Relaxed structures: P-6m2 LiPd(0001) on Cmce KO(111)

6 cells of LiPd(0001) on 1 of KO(111), with [10-10] along [1-10]; the film is strained by +0.7% and −3.5% in the plane and +0.7% along its normal. The learned potential PET-MAD placed the film on the substrate, for up to three pairs of terminations. DFT then relaxed up to 6 Å on each side of the interface, with the rest of the substrate held and the rest of the film rigid, and the same atoms of each slab alone.

The interface (20 K, 18 Li, 20 O and 18 Pd atoms), relaxed in r2SCAN+rVV10:
76
Lattice="4.8002 0 0 -0.175 8.017 0 0 0 44.8" pbc="T T F"
K 3.811 3.9 6.974
O 1.415 4.815 7.53
K 2.187 7.412 7.486
O 3.83 1.532 8.119
O 4.706 0.316 8.263
K 1.419 2.437 8.786
O 2.272 5.035 8.757
K -0.103 5.983 9.479
K 3.908 1.014 10.702
O 1.521 1.936 11.4
K 2.344 4.49 11.393
O 3.834 6.648 11.922
O -0.083 5.428 12.074
O 2.404 2.13 12.605
K 1.424 7.585 12.61
K 0.014 3.055 13.308
K 3.911 6.15 14.532
K 2.502 1.62 15.23
O 1.521 7.075 15.235
O 4.009 3.777 15.766
O 0.092 2.557 15.918
O 2.404 7.276 16.448
K 1.599 4.715 16.454
K 0.189 0.185 17.152
K 4.086 3.279 18.376
O 1.696 4.205 19.079
K 2.502 6.767 19.073
O 4.184 0.907 19.61
O 0.081 7.711 19.745
K 1.755 1.847 20.318
O 2.577 4.404 20.279
K 0.196 5.334 20.951
K 4.193 0.311 22.228
O 1.78 1.26 22.931
K 2.652 3.924 22.993
O 4.236 6.016 23.403
O 0.272 4.846 23.534
O 2.698 1.518 24.045
K 1.73 6.951 24.547
K 0.285 2.413 24.832
Pd 4.436 0.4 27.688
Pd 2.02 1.728 27.69
Pd 1.948 4.403 27.678
Pd 4.325 5.746 27.665
Pd 1.892 7.079 27.723
Pd 4.365 3.082 27.755
Li 2.887 0.443 29.706
Li 0.463 1.762 29.707
Li 2.802 3.107 29.714
Li 0.403 4.463 29.701
Li 2.782 5.767 29.69
Li 0.326 7.113 29.696
Pd 4.417 0.388 31.845
Pd 1.988 1.724 31.849
Pd 4.359 3.062 31.842
Pd 1.929 4.398 31.845
Pd 4.3 5.734 31.844
Pd 1.871 7.069 31.837
Li 2.881 0.437 33.907
Li 0.452 1.773 33.907
Li 2.823 3.109 33.907
Li 0.394 4.445 33.907
Li 2.764 5.781 33.907
Li 0.335 7.118 33.907
Pd 4.426 0.383 35.97
Pd 1.997 1.719 35.97
Pd 4.368 3.056 35.97
Pd 1.939 4.392 35.97
Pd 4.31 5.728 35.97
Pd 1.881 7.064 35.97
Li 2.883 0.431 37.901
Li 0.453 1.767 37.901
Li 2.824 3.103 37.901
Li 0.395 4.44 37.901
Li 2.766 5.776 37.901
Li 0.337 7.112 37.901

The slab of Cmce KO(111) alone (20 K and 20 O atoms), relaxed in r2SCAN+rVV10:
40
Lattice="4.8002 0 0 -0.175 8.017 0 0 0 32" pbc="T T F"
K 3.811 3.9 7.136
K 2.187 7.412 7.648
O 1.415 4.815 7.692
O 3.83 1.532 8.281
O 4.706 0.316 8.425
K 1.419 2.437 8.948
O 2.272 5.035 8.919
K -0.103 5.983 9.641
K 3.908 1.014 10.864
O 1.521 1.936 11.562
K 2.344 4.49 11.555
O 3.834 6.648 12.084
O -0.083 5.428 12.236
O 2.404 2.13 12.767
K 1.424 7.585 12.772
K 0.014 3.055 13.47
K 3.911 6.15 14.694
K 2.502 1.62 15.392
O 1.521 7.075 15.397
O 4.009 3.777 15.928
O 0.092 2.557 16.08
K 1.599 4.715 16.616
O 2.404 7.276 16.61
K 0.189 0.185 17.314
K 4.086 3.279 18.538
O 1.696 4.205 19.241
K 2.502 6.767 19.235
O 4.184 0.907 19.771
O 0.084 7.71 19.919
O 2.577 4.404 20.442
K 1.758 1.846 20.462
K 0.197 5.328 21.15
K 4.205 0.348 22.369
O 1.81 1.296 23.11
K 2.688 3.906 23.057
O 4.21 6.026 23.596
O 0.284 4.809 23.74
O 2.703 1.536 24.302
K 1.762 6.941 24.361
K 0.304 2.449 24.877

The strained slab of P-6m2 LiPd(0001) alone (18 Li and 18 Pd atoms), relaxed in r2SCAN+rVV10:
36
Lattice="4.8002 0 0 -0.175 8.017 0 0 0 24" pbc="T T F"
Pd 4.439 0.405 6.876
Pd 2.01 1.741 6.876
Pd 4.381 3.077 6.876
Pd 1.951 4.413 6.876
Pd 4.322 5.75 6.876
Pd 1.893 7.086 6.876
Li 2.882 0.438 8.867
Li 0.453 1.775 8.867
Li 2.825 3.111 8.867
Li 0.396 4.448 8.867
Li 2.766 5.783 8.867
Li 0.337 7.12 8.867
Pd 4.419 0.385 11.013
Pd 1.989 1.721 11.013
Pd 4.36 3.058 11.013
Pd 1.931 4.394 11.013
Pd 4.302 5.73 11.013
Pd 1.873 7.066 11.013
Li 2.877 0.431 13.067
Li 0.448 1.768 13.067
Li 2.819 3.104 13.067
Li 0.39 4.44 13.067
Li 2.761 5.776 13.067
Li 0.331 7.112 13.067
Pd 4.423 0.378 15.13
Pd 1.994 1.714 15.13
Pd 4.365 3.05 15.13
Pd 1.935 4.386 15.13
Pd 4.306 5.723 15.13
Pd 1.877 7.059 15.13
Li 2.879 0.426 17.061
Li 0.45 1.762 17.061
Li 2.821 3.098 17.061
Li 0.391 4.434 17.061
Li 2.762 5.77 17.061
Li 0.333 7.107 17.061

The interface (20 K, 18 Li, 20 O and 18 Pd atoms), relaxed in r2SCAN+rVV10:
76
Lattice="4.8002 0 0 -0.175 8.017 0 0 0 44.8" pbc="T T F"
K 3.811 3.9 6.672
O 1.415 4.815 7.228
K 2.187 7.412 7.185
O 3.83 1.532 7.818
O 4.706 0.316 7.962
K 1.419 2.437 8.485
O 2.272 5.035 8.456
K -0.103 5.983 9.177
K 3.908 1.014 10.401
O 1.521 1.936 11.098
K 2.344 4.49 11.092
O 3.834 6.648 11.621
O -0.083 5.428 11.773
O 2.404 2.13 12.303
K 1.424 7.585 12.309
K 0.014 3.055 13.007
K 3.911 6.15 14.231
K 2.502 1.62 14.928
O 1.521 7.075 14.934
O 4.009 3.777 15.465
O 0.092 2.557 15.616
O 2.404 7.276 16.147
K 1.599 4.715 16.153
K 0.189 0.185 16.85
K 4.086 3.279 18.074
O 1.696 4.205 18.777
K 2.502 6.767 18.772
O 4.184 0.907 19.308
O 0.085 7.711 19.444
K 1.759 1.846 20.005
O 2.579 4.405 19.976
K 0.197 5.336 20.653
K 4.207 0.341 21.908
O 1.797 1.286 22.635
K 2.671 3.926 22.623
O 4.23 6.032 23.097
O 0.281 4.844 23.234
O 2.725 1.548 23.767
K 1.754 6.969 24.04
K 0.299 2.447 24.458
Li 3.058 1.081 27.933
Li 0.57 5.081 27.945
Li 3.003 3.743 27.969
Li 2.942 6.421 27.967
Li 0.508 7.766 27.98
Li 0.642 2.414 28.063
Pd 4.588 1.028 29.979
Pd 2.172 2.365 29.99
Pd 4.532 3.708 29.983
Pd 2.103 5.039 29.956
Pd 4.476 6.375 29.955
Pd 2.048 7.712 29.958
Li 3.078 1.081 32.087
Li 0.646 2.419 32.087
Li 3.018 3.758 32.085
Li 0.594 5.093 32.08
Li 2.966 6.428 32.074
Li 0.537 7.765 32.079
Pd 4.615 1.036 34.141
Pd 2.186 2.372 34.141
Pd 4.557 3.708 34.141
Pd 2.128 5.044 34.141
Pd 4.499 6.38 34.141
Pd 2.069 7.716 34.141
Li 3.061 1.067 36.239
Li 0.632 2.404 36.239
Li 3.003 3.74 36.239
Li 0.573 5.076 36.239
Li 2.944 6.412 36.239
Li 0.515 7.748 36.239
Pd 4.613 1.037 38.228
Pd 2.183 2.373 38.228
Pd 4.554 3.71 38.228
Pd 2.125 5.046 38.228
Pd 4.496 6.382 38.228
Pd 2.067 7.718 38.228

The strained slab of P-6m2 LiPd(0001) alone (18 Li and 18 Pd atoms), relaxed in r2SCAN+rVV10:
36
Lattice="4.8002 0 0 -0.175 8.017 0 0 0 24" pbc="T T F"
Li 3.059 1.069 6.824
Li 0.63 2.406 6.825
Li 3.001 3.742 6.827
Li 0.573 5.078 6.827
Li 2.943 6.414 6.827
Li 0.514 7.75 6.826
Pd 4.592 1.028 8.807
Pd 2.163 2.364 8.807
Pd 4.534 3.7 8.808
Pd 2.104 5.036 8.809
Pd 4.475 6.372 8.809
Pd 2.046 7.709 8.808
Li 3.079 1.081 10.918
Li 0.65 2.417 10.918
Li 3.02 3.753 10.918
Li 0.59 5.09 10.919
Li 2.961 6.425 10.918
Li 0.532 7.762 10.918
Pd 4.611 1.03 12.974
Pd 2.182 2.367 12.974
Pd 4.553 3.703 12.974
Pd 2.124 5.039 12.974
Pd 4.495 6.375 12.974
Pd 2.066 7.711 12.974
Li 3.057 1.062 15.071
Li 0.628 2.398 15.071
Li 2.999 3.735 15.071
Li 0.57 5.071 15.071
Li 2.94 6.407 15.071
Li 0.511 7.743 15.071
Pd 4.609 1.032 17.06
Pd 2.179 2.368 17.06
Pd 4.55 3.704 17.06
Pd 2.121 5.041 17.06
Pd 4.492 6.377 17.06
Pd 2.063 7.713 17.06
